Relaxed structures from a DFT study of an adlayer of atomic I on Al/Sc-terminated Al3Sc(111)

They can include metastable forms and reference structures, such as a clean host or a free molecule. Learned potentials proposed many of the starting structures, and made any amorphous part.

A slab (Al48ISc16), relaxed in rev-vdW-DF2 with the first 32 atoms held:
65
Lattice="11.5808 0 0 -5.7904 10.0292 0 0 0 22.5" pbc="T T F"
Sc 0 0 6
Al 2.895 0 6
Sc 5.79 0 6
Al 8.686 0 6
Al -1.448 2.507 6
Al 1.448 2.507 6
Al 4.343 2.507 6
Al 7.238 2.507 6
Sc -2.895 5.015 6
Al 0 5.015 6
Sc 2.895 5.015 6
Al 5.79 5.015 6
Al -4.343 7.522 6
Al -1.448 7.522 6
Al 1.448 7.522 6
Al 4.343 7.522 6
Al 1.448 0.836 8.364
Al 4.343 0.836 8.364
Al 7.238 0.836 8.364
Al 10.133 0.836 8.364
Sc 0 3.343 8.364
Al 2.895 3.343 8.364
Sc 5.79 3.343 8.364
Al 8.686 3.343 8.364
Al -1.448 5.85 8.364
Al 1.448 5.85 8.364
Al 4.343 5.85 8.364
Al 7.238 5.85 8.364
Sc -2.895 8.358 8.364
Al 0 8.358 8.364
Sc 2.895 8.358 8.364
Al 5.79 8.358 8.364
Sc 2.907 1.674 10.707
Al -1.44 4.191 10.73
Sc -0.003 6.688 10.738
Sc 5.794 6.675 10.707
Al 1.441 9.181 10.73
Al 0.01 1.693 10.787
Al 5.797 1.707 10.767
Sc 8.698 1.665 10.767
Al 1.418 4.162 10.771
Al 4.375 4.16 10.762
Al 7.21 4.156 10.767
Al -2.901 6.732 10.763
Al 2.895 6.72 10.771
Al -4.339 9.191 10.785
Al -1.49 9.176 10.763
Al 4.329 9.174 10.787
Sc -2.904 5.036 13.041
Sc 2.898 5.013 13.049
Sc -0.023 10.026 13.041
Sc 11.561 0.012 13.165
Al 1.472 2.542 13.192
Al 4.365 2.53 13.245
Al -1.434 2.632 13.166
Al 5.782 4.983 13.245
Al -4.328 7.54 13.231
Al 4.326 7.483 13.192
Al -2.904 10.008 13.231
Al 2.794 9.955 13.166
Al 7.218 2.519 13.251
Al -0.009 4.996 13.264
Al -1.476 7.538 13.265
Al 1.459 7.539 13.264
I 10.195 0.798 15.575

A slab (Al48ISc16), relaxed in rev-vdW-DF2 with the first 32 atoms held:
65
Lattice="11.5808 0 0 -5.7904 10.0292 0 0 0 22.5" pbc="T T F"
Sc 0 0 6
Al 2.895 0 6
Sc 5.79 0 6
Al 8.686 0 6
Al -1.448 2.507 6
Al 1.448 2.507 6
Al 4.343 2.507 6
Al 7.238 2.507 6
Sc -2.895 5.015 6
Al 0 5.015 6
Sc 2.895 5.015 6
Al 5.79 5.015 6
Al -4.343 7.522 6
Al -1.448 7.522 6
Al 1.448 7.522 6
Al 4.343 7.522 6
Al 1.448 0.836 8.364
Al 4.343 0.836 8.364
Al 7.238 0.836 8.364
Al 10.133 0.836 8.364
Sc 0 3.343 8.364
Al 2.895 3.343 8.364
Sc 5.79 3.343 8.364
Al 8.686 3.343 8.364
Al -1.448 5.85 8.364
Al 1.448 5.85 8.364
Al 4.343 5.85 8.364
Al 7.238 5.85 8.364
Sc -2.895 8.358 8.364
Al 0 8.358 8.364
Sc 2.895 8.358 8.364
Al 5.79 8.358 8.364
Sc 2.892 1.673 10.738
Sc 8.69 1.659 10.707
Al 4.336 4.165 10.729
Sc 0.012 6.688 10.707
Al -4.335 9.205 10.729
Al -0.005 1.716 10.764
Al 5.79 1.705 10.773
Al -1.442 4.175 10.784
Al 1.407 4.161 10.764
Al 7.225 4.158 10.787
Al -2.885 6.707 10.787
Al 2.901 6.721 10.767
Sc 5.802 6.679 10.768
Al -1.477 9.176 10.772
Al 1.48 9.174 10.762
Al 4.315 9.17 10.767
Sc -0.007 0.019 13.041
Sc 2.875 5.01 13.041
Sc 0.005 10.026 13.05
Al -1.43 2.522 13.231
Al 7.225 2.466 13.194
Al 5.693 4.941 13.17
Al -0.005 4.991 13.231
Sc 8.672 5.022 13.16
Al 1.472 7.543 13.242
Al -4.327 7.641 13.169
Al -1.419 7.553 13.195
Al 2.889 9.996 13.243
Al 1.421 2.522 13.266
Al 4.357 2.523 13.262
Al 4.328 7.529 13.255
Al -2.902 10.008 13.262
I 7.306 5.804 15.575

A slab (Al48I2Sc16), relaxed in rev-vdW-DF2 with the first 32 atoms held:
66
Lattice="11.5808 0 0 -5.7904 10.0292 0 0 0 22.5" pbc="T T F"
Sc 0 0 6
Al 2.895 0 6
Sc 5.79 0 6
Al 8.686 0 6
Al -1.448 2.507 6
Al 1.448 2.507 6
Al 4.343 2.507 6
Al 7.238 2.507 6
Sc -2.895 5.015 6
Al 0 5.015 6
Sc 2.895 5.015 6
Al 5.79 5.015 6
Al -4.343 7.522 6
Al -1.448 7.522 6
Al 1.448 7.522 6
Al 4.343 7.522 6
Al 1.448 0.836 8.364
Al 4.343 0.836 8.364
Al 7.238 0.836 8.364
Al 10.133 0.836 8.364
Sc 0 3.343 8.364
Al 2.895 3.343 8.364
Sc 5.79 3.343 8.364
Al 8.686 3.343 8.364
Al -1.448 5.85 8.364
Al 1.448 5.85 8.364
Al 4.343 5.85 8.364
Al 7.238 5.85 8.364
Sc -2.895 8.358 8.364
Al 0 8.358 8.364
Sc 2.895 8.358 8.364
Al 5.79 8.358 8.364
Sc 2.914 1.66 10.694
Al -1.458 4.185 10.705
Sc 5.81 6.675 10.694
Al 1.437 9.199 10.706
Al 0.017 1.692 10.786
Al 5.796 1.715 10.758
Sc 8.7 1.663 10.781
Al 1.439 4.154 10.786
Al 4.361 4.168 10.78
Al 7.203 4.153 10.758
Al -2.889 6.729 10.758
Sc 0.014 6.678 10.781
Al 2.913 6.706 10.786
Al -4.324 9.183 10.779
Al -1.482 9.167 10.758
Al 4.334 9.168 10.786
Sc 5.767 0.014 13.025
Sc 8.662 5.028 13.025
Al 1.476 2.49 13.147
Al 4.372 7.506 13.147
Sc 11.573 0.004 13.156
Al 4.362 2.526 13.23
Al -1.444 2.615 13.19
Al -0.092 4.956 13.19
Sc 2.887 5.02 13.156
Al 5.784 4.989 13.23
Al -4.323 7.54 13.23
Al 1.452 7.631 13.19
Al -2.901 10.003 13.23
Al 2.804 9.972 13.19
Al 7.211 2.523 13.255
Al -1.474 7.537 13.256
I 10.201 0.798 15.58
I 1.519 5.81 15.579

A slab (Al48I2Sc16), relaxed in rev-vdW-DF2 with the first 32 atoms held:
66
Lattice="11.5808 0 0 -5.7904 10.0292 0 0 0 22.5" pbc="T T F"
Sc 0 0 6
Al 2.895 0 6
Sc 5.79 0 6
Al 8.686 0 6
Al -1.448 2.507 6
Al 1.448 2.507 6
Al 4.343 2.507 6
Al 7.238 2.507 6
Sc -2.895 5.015 6
Al 0 5.015 6
Sc 2.895 5.015 6
Al 5.79 5.015 6
Al -4.343 7.522 6
Al -1.448 7.522 6
Al 1.448 7.522 6
Al 4.343 7.522 6
Al 1.448 0.836 8.364
Al 4.343 0.836 8.364
Al 7.238 0.836 8.364
Al 10.133 0.836 8.364
Sc 0 3.343 8.364
Al 2.895 3.343 8.364
Sc 5.79 3.343 8.364
Al 8.686 3.343 8.364
Al -1.448 5.85 8.364
Al 1.448 5.85 8.364
Al 4.343 5.85 8.364
Al 7.238 5.85 8.364
Sc -2.895 8.358 8.364
Al 0 8.358 8.364
Sc 2.895 8.358 8.364
Al 5.79 8.358 8.364
Sc 8.693 1.66 10.696
Al 1.451 4.153 10.727
Al 4.364 4.183 10.725
Sc 5.776 6.683 10.725
Al -4.344 9.175 10.736
Al -1.445 9.194 10.742
Al 0.007 1.707 10.768
Sc 2.909 1.665 10.78
Al 5.804 1.7 10.777
Al -1.428 4.155 10.781
Al 7.228 4.169 10.791
Al -2.908 6.706 10.784
Sc -0.009 6.663 10.752
Al 2.884 6.726 10.758
Al 1.452 9.179 10.781
Al 4.297 9.167 10.758
Sc 2.91 5.028 13.025
Sc 5.766 10.018 13.034
Sc 5.779 0.024 13.139
Al -1.458 7.597 13.111
Al -1.419 2.479 13.168
Al 7.264 2.532 13.186
Al 4.371 2.629 13.186
Al 0.092 4.933 13.173
Sc -2.873 5.02 13.154
Al 1.457 7.531 13.241
Al 7.214 7.55 13.209
Al -2.991 9.95 13.19
Al 2.885 10 13.238
Al 1.438 2.514 13.262
Al 5.788 4.995 13.252
Al 4.306 7.538 13.258
I 4.419 0.811 15.577
I -1.462 5.712 15.572

A slab (Al48I2Sc16), relaxed in rev-vdW-DF2 with the first 32 atoms held:
66
Lattice="11.5808 0 0 -5.7904 10.0292 0 0 0 22.5" pbc="T T F"
Sc 0 0 6
Al 2.895 0 6
Sc 5.79 0 6
Al 8.686 0 6
Al -1.448 2.507 6
Al 1.448 2.507 6
Al 4.343 2.507 6
Al 7.238 2.507 6
Sc -2.895 5.015 6
Al 0 5.015 6
Sc 2.895 5.015 6
Al 5.79 5.015 6
Al -4.343 7.522 6
Al -1.448 7.522 6
Al 1.448 7.522 6
Al 4.343 7.522 6
Al 1.448 0.836 8.364
Al 4.343 0.836 8.364
Al 7.238 0.836 8.364
Al 10.133 0.836 8.364
Sc 0 3.343 8.364
Al 2.895 3.343 8.364
Sc 5.79 3.343 8.364
Al 8.686 3.343 8.364
Al -1.448 5.85 8.364
Al 1.448 5.85 8.364
Al 4.343 5.85 8.364
Al 7.238 5.85 8.364
Sc -2.895 8.358 8.364
Al 0 8.358 8.364
Sc 2.895 8.358 8.364
Al 5.79 8.358 8.364
Sc 2.901 1.662 10.717
Sc 8.675 1.659 10.725
Al -1.466 4.166 10.741
Al 1.461 4.165 10.744
Sc 5.791 6.691 10.7
Al -4.32 9.196 10.742
Al -1.46 9.201 10.732
Al 1.45 9.203 10.729
Al 4.317 9.188 10.749
Al -0.001 1.728 10.774
Al 5.787 1.733 10.753
Al 4.35 4.176 10.778
Al 7.22 4.174 10.779
Al -2.894 6.727 10.809
Sc -0.002 6.681 10.814
Al 2.891 6.725 10.809
Sc 0.001 0.02 13.036
Sc 5.79 0.055 13.021
Al -0.004 4.842 13.034
Al -4.374 7.614 13.13
Al 1.453 2.476 13.239
Al 4.363 2.536 13.243
Al 7.213 2.528 13.249
Al 10.132 2.488 13.232
Sc -2.89 5.028 13.162
Sc 2.883 5.03 13.17
Al 5.777 4.98 13.181
Al 4.382 7.594 13.159
Al -1.426 7.66 13.247
Al 1.427 7.658 13.246
Al -2.893 10.011 13.245
Al 2.882 10.006 13.248
I -2.118 6.212 15.637
I 2.014 6.181 15.64

A slab (Al48I2Sc16), relaxed in rev-vdW-DF2 with the first 32 atoms held:
66
Lattice="11.5808 0 0 -5.7904 10.0292 0 0 0 22.5" pbc="T T F"
Sc 0 0 6
Al 2.895 0 6
Sc 5.79 0 6
Al 8.686 0 6
Al -1.448 2.507 6
Al 1.448 2.507 6
Al 4.343 2.507 6
Al 7.238 2.507 6
Sc -2.895 5.015 6
Al 0 5.015 6
Sc 2.895 5.015 6
Al 5.79 5.015 6
Al -4.343 7.522 6
Al -1.448 7.522 6
Al 1.448 7.522 6
Al 4.343 7.522 6
Al 1.448 0.836 8.364
Al 4.343 0.836 8.364
Al 7.238 0.836 8.364
Al 10.133 0.836 8.364
Sc 0 3.343 8.364
Al 2.895 3.343 8.364
Sc 5.79 3.343 8.364
Al 8.686 3.343 8.364
Al -1.448 5.85 8.364
Al 1.448 5.85 8.364
Al 4.343 5.85 8.364
Al 7.238 5.85 8.364
Sc -2.895 8.358 8.364
Al 0 8.358 8.364
Sc 2.895 8.358 8.364
Al 5.79 8.358 8.364
Al -0.008 1.696 10.749
Sc 2.892 1.669 10.7
Sc 8.691 1.687 10.725
Al -1.455 4.172 10.729
Al -2.908 6.693 10.731
Al 2.914 6.681 10.743
Sc 5.801 6.687 10.718
Al -4.333 9.173 10.742
Al 1.45 9.216 10.742
Al 5.786 1.689 10.779
Al 1.411 4.163 10.809
Al 4.349 4.175 10.778
Al 7.183 4.151 10.753
Sc 0.003 6.69 10.815
Al -1.483 9.172 10.809
Al 4.293 9.167 10.774
Sc 8.638 4.988 13.021
Al 1.595 7.611 13.034
Sc 5.774 10.017 13.036
Al -2.989 10.011 13.13
Al 8.702 0.011 13.232
Al 1.404 2.437 13.159
Al -1.434 2.53 13.248
Al 4.366 2.536 13.18
Al 7.208 2.518 13.248
Al -0.129 4.963 13.246
Sc 2.875 5.016 13.168
Al 5.776 4.983 13.243
Al -1.556 7.433 13.246
Al -4.326 7.529 13.245
Al 4.372 7.533 13.24
Sc -0.009 10.018 13.162
I 1.443 5.188 15.639
I -0.647 8.756 15.637

A slab (Al48I3Sc16), relaxed in rev-vdW-DF2 with the first 32 atoms held:
67
Lattice="11.5808 0 0 -5.7904 10.0292 0 0 0 22.5" pbc="T T F"
Sc 0 0 6
Al 2.895 0 6
Sc 5.79 0 6
Al 8.686 0 6
Al -1.448 2.507 6
Al 1.448 2.507 6
Al 4.343 2.507 6
Al 7.238 2.507 6
Sc -2.895 5.015 6
Al 0 5.015 6
Sc 2.895 5.015 6
Al 5.79 5.015 6
Al -4.343 7.522 6
Al -1.448 7.522 6
Al 1.448 7.522 6
Al 4.343 7.522 6
Al 1.448 0.836 8.364
Al 4.343 0.836 8.364
Al 7.238 0.836 8.364
Al 10.133 0.836 8.364
Sc 0 3.343 8.364
Al 2.895 3.343 8.364
Sc 5.79 3.343 8.364
Al 8.686 3.343 8.364
Al -1.448 5.85 8.364
Al 1.448 5.85 8.364
Al 4.343 5.85 8.364
Al 7.238 5.85 8.364
Sc -2.895 8.358 8.364
Al 0 8.358 8.364
Sc 2.895 8.358 8.364
Al 5.79 8.358 8.364
Sc 2.931 1.65 10.742
Al -1.448 4.178 10.702
Al 4.347 4.191 10.741
Sc 5.811 6.675 10.714
Al -4.352 9.183 10.74
Al 1.421 9.208 10.717
Al 0.026 1.69 10.782
Al 5.809 1.7 10.767
Sc 8.715 1.663 10.768
Al 1.444 4.146 10.783
Al 7.207 4.15 10.759
Al -2.885 6.726 10.758
Sc 0.021 6.665 10.768
Al 2.91 6.715 10.775
Al -1.464 9.163 10.769
Al 4.325 9.166 10.774
Sc 8.661 5.028 13.02
Sc 5.739 0.029 13.109
Sc 11.543 0.004 13.133
Sc 2.873 5.045 13.133
Al 1.475 2.49 13.152
Al 7.249 2.542 13.204
Al -1.443 2.619 13.194
Al 4.348 2.624 13.164
Al -0.094 4.954 13.194
Al 5.77 4.993 13.243
Al -1.472 7.492 13.201
Al 4.351 7.517 13.162
Al -4.334 7.551 13.241
Al 1.44 7.635 13.18
Al -2.995 9.968 13.169
Al 2.793 9.979 13.181
I 4.389 0.783 15.567
I 10.209 0.827 15.576
I 1.49 5.784 15.576

A slab (Al48I3Sc16), relaxed in rev-vdW-DF2 with the first 32 atoms held:
67
Lattice="11.5808 0 0 -5.7904 10.0292 0 0 0 22.5" pbc="T T F"
Sc 0 0 6
Al 2.895 0 6
Sc 5.79 0 6
Al 8.686 0 6
Al -1.448 2.507 6
Al 1.448 2.507 6
Al 4.343 2.507 6
Al 7.238 2.507 6
Sc -2.895 5.015 6
Al 0 5.015 6
Sc 2.895 5.015 6
Al 5.79 5.015 6
Al -4.343 7.522 6
Al -1.448 7.522 6
Al 1.448 7.522 6
Al 4.343 7.522 6
Al 1.448 0.836 8.364
Al 4.343 0.836 8.364
Al 7.238 0.836 8.364
Al 10.133 0.836 8.364
Sc 0 3.343 8.364
Al 2.895 3.343 8.364
Sc 5.79 3.343 8.364
Al 8.686 3.343 8.364
Al -1.448 5.85 8.364
Al 1.448 5.85 8.364
Al 4.343 5.85 8.364
Al 7.238 5.85 8.364
Sc -2.895 8.358 8.364
Al 0 8.358 8.364
Sc 2.895 8.358 8.364
Al 5.79 8.358 8.364
Sc 2.896 1.673 10.684
Al -1.423 4.193 10.722
Al 7.23 4.15 10.722
Al -2.92 6.708 10.723
Al 2.895 6.684 10.744
Al 1.441 9.197 10.741
Al 4.34 9.195 10.747
Al 0.011 1.711 10.772
Al 5.795 1.689 10.784
Sc 8.703 1.679 10.77
Al 1.433 4.177 10.784
Al 4.37 4.151 10.771
Sc -0.014 6.702 10.776
Sc 5.78 6.664 10.769
Al -4.34 9.182 10.78
Al -1.49 9.185 10.772
Sc -2.897 5.017 13.01
Sc -0.016 0.032 13.129
Sc 2.93 5.011 13.134
Al 1.527 7.503 13.139
Al 4.33 7.598 13.136
Sc -0.024 10.001 13.127
Al 2.829 9.979 13.132
Al 1.47 2.545 13.173
Al 4.367 2.48 13.162
Al -1.419 2.634 13.191
Al 5.875 4.922 13.187
Al -1.573 7.485 13.194
Al -2.946 10.024 13.168
Al 7.225 2.513 13.256
Al -0.005 5.002 13.254
Al -4.339 7.535 13.254
I 10.242 0.871 15.572
I 4.326 5.711 15.573
I -0.083 8.44 15.57

A slab (Al48I3Sc16), relaxed in rev-vdW-DF2 with the first 32 atoms held:
67
Lattice="11.5808 0 0 -5.7904 10.0292 0 0 0 22.5" pbc="T T F"
Sc 0 0 6
Al 2.895 0 6
Sc 5.79 0 6
Al 8.686 0 6
Al -1.448 2.507 6
Al 1.448 2.507 6
Al 4.343 2.507 6
Al 7.238 2.507 6
Sc -2.895 5.015 6
Al 0 5.015 6
Sc 2.895 5.015 6
Al 5.79 5.015 6
Al -4.343 7.522 6
Al -1.448 7.522 6
Al 1.448 7.522 6
Al 4.343 7.522 6
Al 1.448 0.836 8.364
Al 4.343 0.836 8.364
Al 7.238 0.836 8.364
Al 10.133 0.836 8.364
Sc 0 3.343 8.364
Al 2.895 3.343 8.364
Sc 5.79 3.343 8.364
Al 8.686 3.343 8.364
Al -1.448 5.85 8.364
Al 1.448 5.85 8.364
Al 4.343 5.85 8.364
Al 7.238 5.85 8.364
Sc -2.895 8.358 8.364
Al 0 8.358 8.364
Sc 2.895 8.358 8.364
Al 5.79 8.358 8.364
Sc 8.706 1.652 10.742
Al -1.447 4.177 10.734
Al 1.453 4.151 10.734
Al 4.372 4.176 10.722
Sc 5.783 6.671 10.712
Al -1.454 9.192 10.729
Al 1.424 9.179 10.741
Al 0.019 1.694 10.783
Sc 2.924 1.664 10.77
Al 5.812 1.702 10.773
Al 7.231 4.16 10.786
Al -2.911 6.716 10.777
Sc -0.01 6.663 10.772
Al 2.885 6.727 10.76
Al -4.363 9.185 10.751
Al 4.314 9.165 10.767
Sc 2.912 5.026 13.021
Sc 5.751 0.023 13.111
Sc 11.534 0.003 13.126
Al -1.434 2.583 13.111
Sc -2.878 5.04 13.129
Al -1.472 7.607 13.133
Al 1.486 2.533 13.212
Al 7.267 2.534 13.196
Al 4.375 2.631 13.195
Al 0.084 4.923 13.193
Al 5.789 4.991 13.247
Al 4.306 7.497 13.189
Al 7.205 7.555 13.202
Al -2.996 9.957 13.186
Al 2.791 9.966 13.167
Al 1.446 7.542 13.254
I 4.424 0.839 15.574
I 10.183 0.787 15.563
I -1.493 5.781 15.568

A slab (Al48I3Sc16), relaxed in rev-vdW-DF2 with the first 32 atoms held:
67
Lattice="11.5808 0 0 -5.7904 10.0292 0 0 0 22.5" pbc="T T F"
Sc 0 0 6
Al 2.895 0 6
Sc 5.79 0 6
Al 8.686 0 6
Al -1.448 2.507 6
Al 1.448 2.507 6
Al 4.343 2.507 6
Al 7.238 2.507 6
Sc -2.895 5.015 6
Al 0 5.015 6
Sc 2.895 5.015 6
Al 5.79 5.015 6
Al -4.343 7.522 6
Al -1.448 7.522 6
Al 1.448 7.522 6
Al 4.343 7.522 6
Al 1.448 0.836 8.364
Al 4.343 0.836 8.364
Al 7.238 0.836 8.364
Al 10.133 0.836 8.364
Sc 0 3.343 8.364
Al 2.895 3.343 8.364
Sc 5.79 3.343 8.364
Al 8.686 3.343 8.364
Al -1.448 5.85 8.364
Al 1.448 5.85 8.364
Al 4.343 5.85 8.364
Al 7.238 5.85 8.364
Sc -2.895 8.358 8.364
Al 0 8.358 8.364
Sc 2.895 8.358 8.364
Al 5.79 8.358 8.364
Sc 2.917 1.661 10.704
Al 5.798 1.73 10.749
Al -1.472 4.186 10.713
Al 1.466 4.159 10.749
Sc 5.797 6.68 10.682
Al -1.464 9.196 10.727
Al 1.431 9.198 10.707
Al 0.015 1.716 10.788
Sc 8.692 1.651 10.773
Al 4.364 4.17 10.775
Al 7.225 4.165 10.776
Al -2.899 6.734 10.795
Sc -0.004 6.678 10.83
Al 2.894 6.722 10.806
Al -4.333 9.202 10.758
Al 4.336 9.18 10.755
Sc 5.772 0.047 13.011
Sc 11.563 0.027 13.125
Al 0 4.839 13.051
Sc -2.898 5.05 13.139
Al -4.38 7.604 13.127
Al 4.38 7.55 13.114
Al 1.503 2.497 13.182
Al 4.372 2.543 13.235
Al 7.21 2.532 13.25
Al -1.478 2.582 13.17
Sc 2.892 5.03 13.17
Al 5.779 4.989 13.182
Al -2.903 10.014 13.232
Al 2.806 9.956 13.178
Al 1.412 7.638 13.271
Al -1.447 7.659 13.257
I 10.241 0.894 15.567
I -2.089 6.181 15.639
I 2.01 6.168 15.651

A slab (Al48I4Sc16), relaxed in rev-vdW-DF2 with the first 32 atoms held:
68
Lattice="11.5808 0 0 -5.7904 10.0292 0 0 0 22.5" pbc="T T F"
Sc 0 0 6
Al 2.895 0 6
Sc 5.79 0 6
Al 8.686 0 6
Al -1.448 2.507 6
Al 1.448 2.507 6
Al 4.343 2.507 6
Al 7.238 2.507 6
Sc -2.895 5.015 6
Al 0 5.015 6
Sc 2.895 5.015 6
Al 5.79 5.015 6
Al -4.343 7.522 6
Al -1.448 7.522 6
Al 1.448 7.522 6
Al 4.343 7.522 6
Al 1.448 0.836 8.364
Al 4.343 0.836 8.364
Al 7.238 0.836 8.364
Al 10.133 0.836 8.364
Sc 0 3.343 8.364
Al 2.895 3.343 8.364
Sc 5.79 3.343 8.364
Al 8.686 3.343 8.364
Al -1.448 5.85 8.364
Al 1.448 5.85 8.364
Al 4.343 5.85 8.364
Al 7.238 5.85 8.364
Sc -2.895 8.358 8.364
Al 0 8.358 8.364
Sc 2.895 8.358 8.364
Al 5.79 8.358 8.364
Al -1.463 4.187 10.714
Al 4.328 4.187 10.715
Al -4.358 9.202 10.714
Al 1.432 9.202 10.713
Al 0.023 1.698 10.769
Sc 2.93 1.651 10.759
Al 5.813 1.698 10.77
Sc 8.72 1.652 10.758
Al 1.435 4.145 10.77
Al 7.225 4.145 10.77
Al -2.872 6.713 10.77
Sc 0.035 6.666 10.758
Al 2.918 6.713 10.769
Sc 5.825 6.666 10.758
Al -1.46 9.16 10.77
Al 4.33 9.16 10.77
Sc 5.743 0.027 13.108
Sc 11.532 0.028 13.108
Sc 2.846 5.043 13.108
Sc 8.638 5.042 13.108
Al 1.455 2.502 13.162
Al 7.245 2.502 13.16
Al -1.454 2.622 13.183
Al 4.336 2.622 13.185
Al -0.103 4.964 13.183
Al 5.688 4.964 13.184
Al -1.44 7.517 13.159
Al 4.35 7.517 13.161
Al -4.35 7.636 13.185
Al 1.441 7.636 13.181
Al -2.998 9.978 13.188
Al 2.792 9.979 13.184
I 4.393 0.793 15.572
I 10.177 0.798 15.571
I 1.491 5.816 15.57
I 7.292 5.822 15.571

A slab (Al48I4Sc16), relaxed in rev-vdW-DF2 with the first 32 atoms held:
68
Lattice="11.5808 0 0 -5.7904 10.0292 0 0 0 22.5" pbc="T T F"
Sc 0 0 6
Al 2.895 0 6
Sc 5.79 0 6
Al 8.686 0 6
Al -1.448 2.507 6
Al 1.448 2.507 6
Al 4.343 2.507 6
Al 7.238 2.507 6
Sc -2.895 5.015 6
Al 0 5.015 6
Sc 2.895 5.015 6
Al 5.79 5.015 6
Al -4.343 7.522 6
Al -1.448 7.522 6
Al 1.448 7.522 6
Al 4.343 7.522 6
Al 1.448 0.836 8.364
Al 4.343 0.836 8.364
Al 7.238 0.836 8.364
Al 10.133 0.836 8.364
Sc 0 3.343 8.364
Al 2.895 3.343 8.364
Sc 5.79 3.343 8.364
Al 8.686 3.343 8.364
Al -1.448 5.85 8.364
Al 1.448 5.85 8.364
Al 4.343 5.85 8.364
Al 7.238 5.85 8.364
Sc -2.895 8.358 8.364
Al 0 8.358 8.364
Sc 2.895 8.358 8.364
Al 5.79 8.358 8.364
Al -1.439 4.173 10.724
Al 1.467 4.157 10.748
Al 4.351 4.173 10.723
Al 7.257 4.157 10.749
Al -4.366 9.176 10.748
Al -1.46 9.186 10.724
Al 1.424 9.176 10.748
Al 4.33 9.186 10.724
Al 0.018 1.704 10.776
Sc 2.915 1.652 10.762
Al 5.808 1.704 10.776
Sc 8.705 1.652 10.762
Al -2.916 6.716 10.775
Sc -0.022 6.661 10.762
Al 2.874 6.716 10.775
Sc 5.768 6.661 10.762
Sc 5.745 0.021 13.1
Sc 11.535 0.021 13.1
Al -1.418 2.587 13.127
Al 4.372 2.588 13.128
Sc -2.858 5.032 13.107
Sc 2.932 5.033 13.106
Al -1.484 7.602 13.128
Al 4.308 7.601 13.13
Al 1.483 2.532 13.214
Al 7.274 2.532 13.214
Al 0.087 4.928 13.18
Al 5.878 4.928 13.178
Al 1.407 7.56 13.203
Al 7.198 7.56 13.203
Al -2.998 9.956 13.195
Al 2.793 9.955 13.195
I 4.398 0.812 15.566
I 10.186 0.811 15.566
I -1.5 5.813 15.557
I 4.282 5.825 15.557

A slab (Al48I4Sc16), relaxed in rev-vdW-DF2 with the first 32 atoms held:
68
Lattice="11.5808 0 0 -5.7904 10.0292 0 0 0 22.5" pbc="T T F"
Sc 0 0 6
Al 2.895 0 6
Sc 5.79 0 6
Al 8.686 0 6
Al -1.448 2.507 6
Al 1.448 2.507 6
Al 4.343 2.507 6
Al 7.238 2.507 6
Sc -2.895 5.015 6
Al 0 5.015 6
Sc 2.895 5.015 6
Al 5.79 5.015 6
Al -4.343 7.522 6
Al -1.448 7.522 6
Al 1.448 7.522 6
Al 4.343 7.522 6
Al 1.448 0.836 8.364
Al 4.343 0.836 8.364
Al 7.238 0.836 8.364
Al 10.133 0.836 8.364
Sc 0 3.343 8.364
Al 2.895 3.343 8.364
Sc 5.79 3.343 8.364
Al 8.686 3.343 8.364
Al -1.448 5.85 8.364
Al 1.448 5.85 8.364
Al 4.343 5.85 8.364
Al 7.238 5.85 8.364
Sc -2.895 8.358 8.364
Al 0 8.358 8.364
Sc 2.895 8.358 8.364
Al 5.79 8.358 8.364
Al -1.462 4.188 10.715
Al 4.328 4.188 10.715
Al -4.357 9.202 10.716
Al 1.434 9.202 10.716
Al 0.024 1.699 10.77
Sc 2.93 1.651 10.757
Al 5.814 1.7 10.77
Sc 8.721 1.652 10.757
Al 1.436 4.144 10.77
Al 7.227 4.145 10.77
Al -2.871 6.714 10.77
Sc 0.036 6.666 10.757
Al 2.919 6.715 10.77
Sc 5.826 6.666 10.758
Al -1.458 9.16 10.77
Al 4.332 9.16 10.77
Sc 5.744 0.028 13.109
Sc 11.533 0.028 13.11
Sc 2.848 5.042 13.108
Sc 8.638 5.043 13.111
Al 1.457 2.503 13.158
Al 7.246 2.503 13.159
Al -1.454 2.622 13.186
Al 4.337 2.621 13.187
Al -0.101 4.964 13.185
Al 5.688 4.963 13.186
Al -1.438 7.518 13.157
Al 4.352 7.518 13.159
Al -4.349 7.636 13.185
Al 1.442 7.636 13.186
Al -2.996 9.977 13.184
Al 2.794 9.977 13.184
I 4.402 0.81 15.573
I 10.193 0.81 15.574
I 1.504 5.821 15.573
I 7.297 5.826 15.574

A slab (Al48I4Sc16), relaxed in rev-vdW-DF2 with the first 32 atoms held:
68
Lattice="11.5808 0 0 -5.7904 10.0292 0 0 0 22.5" pbc="T T F"
Sc 0 0 6
Al 2.895 0 6
Sc 5.79 0 6
Al 8.686 0 6
Al -1.448 2.507 6
Al 1.448 2.507 6
Al 4.343 2.507 6
Al 7.238 2.507 6
Sc -2.895 5.015 6
Al 0 5.015 6
Sc 2.895 5.015 6
Al 5.79 5.015 6
Al -4.343 7.522 6
Al -1.448 7.522 6
Al 1.448 7.522 6
Al 4.343 7.522 6
Al 1.448 0.836 8.364
Al 4.343 0.836 8.364
Al 7.238 0.836 8.364
Al 10.133 0.836 8.364
Sc 0 3.343 8.364
Al 2.895 3.343 8.364
Sc 5.79 3.343 8.364
Al 8.686 3.343 8.364
Al -1.448 5.85 8.364
Al 1.448 5.85 8.364
Al 4.343 5.85 8.364
Al 7.238 5.85 8.364
Sc -2.895 8.358 8.364
Al 0 8.358 8.364
Sc 2.895 8.358 8.364
Al 5.79 8.358 8.364
Sc 8.694 1.665 10.704
Al -1.459 4.19 10.729
Al 1.455 4.18 10.722
Al 4.319 4.195 10.721
Al 7.226 4.164 10.745
Al -4.357 9.2 10.704
Al -1.422 9.169 10.745
Al 1.457 9.214 10.736
Al 0.001 1.723 10.794
Sc 2.9 1.651 10.815
Al 5.789 1.72 10.795
Al -2.87 6.737 10.792
Sc 0.042 6.67 10.755
Al 2.919 6.737 10.762
Sc 5.814 6.67 10.758
Al 4.339 9.18 10.771
Al -2.903 9.851 13.042
Sc -0.001 0.039 13.122
Sc 5.774 0.04 13.149
Al 7.252 2.554 13.131
Al 10.077 2.598 13.139
Sc 8.642 5.044 13.105
Sc 2.85 5.08 13.085
Al 1.456 2.612 13.2
Al -0.09 4.945 13.162
Al 5.693 4.953 13.162
Al -1.386 7.519 13.176
Al -4.378 7.599 13.188
Al 1.461 7.65 13.2
Al 4.355 7.571 13.191
Al 2.876 10.004 13.191
Al 4.29 2.636 13.265
I 4.832 1.143 15.633
I 0.716 1.241 15.619
I 1.561 5.95 15.572
I 7.437 6.014 15.578
